Relaxed structures: P63/mmc Sr(0001) on Fm-3m KCl(100)

6 cells of Sr(0001) on 5 of KCl(100), with [11-20] along [011]; the film is strained by +3.2% and −0.7% in the plane and −0.4% along its normal. The learned potential PET-MAD placed the film on the substrate, for up to three pairs of terminations. DFT then relaxed up to 6 Å on each side of the interface, with the rest of the substrate held and the rest of the film rigid, and the same atoms of each slab alone.

The interface (Cl30K30Sr24), relaxed in r2SCAN+rVV10:
84
Lattice="4.4126 0 0 0 22.0629 0 0 0 43.2" pbc="T T F"
Cl 4.41 0.002 6.976
K 2.205 2.208 7.002
Cl 4.41 4.414 6.976
K 2.205 6.621 7.002
Cl 4.41 8.827 6.976
K 2.205 11.033 7.002
Cl 4.41 13.239 6.976
K 2.205 15.446 7.002
Cl 4.41 17.652 6.976
K 2.205 19.858 7.002
K 0.007 0.005 10.094
Cl 2.209 2.209 10.095
K 0.007 4.418 10.094
Cl 2.209 6.622 10.095
K 0.007 8.83 10.094
Cl 2.209 11.035 10.095
K 0.007 13.243 10.094
Cl 2.209 15.447 10.095
K 0.007 17.655 10.094
Cl 2.209 19.86 10.095
Cl 0 0 13.219
K 2.206 2.206 13.219
Cl 0 4.413 13.219
K 2.206 6.619 13.219
Cl 0 8.825 13.219
K 2.206 11.031 13.219
Cl 0 13.238 13.219
K 2.206 15.444 13.219
Cl 0 17.65 13.219
K 2.206 19.857 13.219
K 0 0 16.339
Cl 2.206 2.206 16.339
K 0 4.413 16.339
Cl 2.206 6.619 16.339
K 0 8.825 16.339
Cl 2.206 11.031 16.339
K 0 13.238 16.339
Cl 2.206 15.444 16.339
K 0 17.65 16.339
Cl 2.206 19.857 16.339
Cl 4.407 4.416 19.425
K 2.207 6.612 19.449
Cl 0.004 8.824 19.423
K 2.21 11.013 19.44
Cl 0.003 13.206 19.42
K 2.206 15.416 19.443
Cl 4.406 17.615 19.418
K 2.195 2.196 19.486
K 2.193 19.837 19.489
Cl 4.399 22.045 19.491
K 4.373 4.459 22.501
K 0.031 8.825 22.488
K 0.029 13.165 22.48
K 4.36 17.532 22.481
Cl 2.128 2.28 22.605
Cl 2.269 6.677 22.582
Cl 2.179 10.998 22.615
Cl 2.26 15.313 22.576
Cl 2.121 19.712 22.623
K 4.381 22.04 22.632
Sr 1.547 10.991 25.805
Sr 3.278 7.075 25.949
Sr 3.249 14.898 25.909
Sr 1.486 3.331 26.038
Sr 1.485 18.604 25.969
Sr 3.575 21.965 26.584
Sr 3.589 9.818 29.278
Sr 1.253 13.537 29.29
Sr 3.626 17.288 29.3
Sr 1.26 6.156 29.386
Sr 3.583 2.555 29.516
Sr 1.371 20.886 29.652
Sr 1.347 3.588 32.88
Sr 3.553 7.265 32.88
Sr 1.347 10.942 32.88
Sr 3.553 14.619 32.88
Sr 1.347 18.297 32.88
Sr 3.553 21.974 32.88
Sr 3.561 2.463 36.303
Sr 1.355 6.14 36.303
Sr 3.561 9.817 36.303
Sr 1.355 13.494 36.303
Sr 3.561 17.171 36.303
Sr 1.355 20.848 36.303

The strained slab of P63/mmc Sr(0001) alone (Sr24), relaxed in r2SCAN+rVV10:
24
Lattice="4.4126 0 0 0 22.0629 0 0 0 24" pbc="T T F"
Sr 1.339 3.644 6.83
Sr 3.546 7.318 6.835
Sr 1.347 10.996 6.825
Sr 3.55 14.674 6.825
Sr 1.341 18.351 6.827
Sr 3.545 22.031 6.821
Sr 3.54 2.517 10.252
Sr 1.336 6.193 10.262
Sr 3.543 9.873 10.253
Sr 1.34 13.55 10.252
Sr 3.545 17.224 10.254
Sr 1.335 20.904 10.25
Sr 1.332 3.556 13.757
Sr 3.539 7.233 13.757
Sr 1.332 10.91 13.757
Sr 3.539 14.587 13.757
Sr 1.332 18.264 13.757
Sr 3.539 21.941 13.757
Sr 3.547 2.43 17.179
Sr 1.34 6.108 17.179
Sr 3.547 9.785 17.179
Sr 1.34 13.462 17.179
Sr 3.547 17.139 17.179
Sr 1.34 20.816 17.179
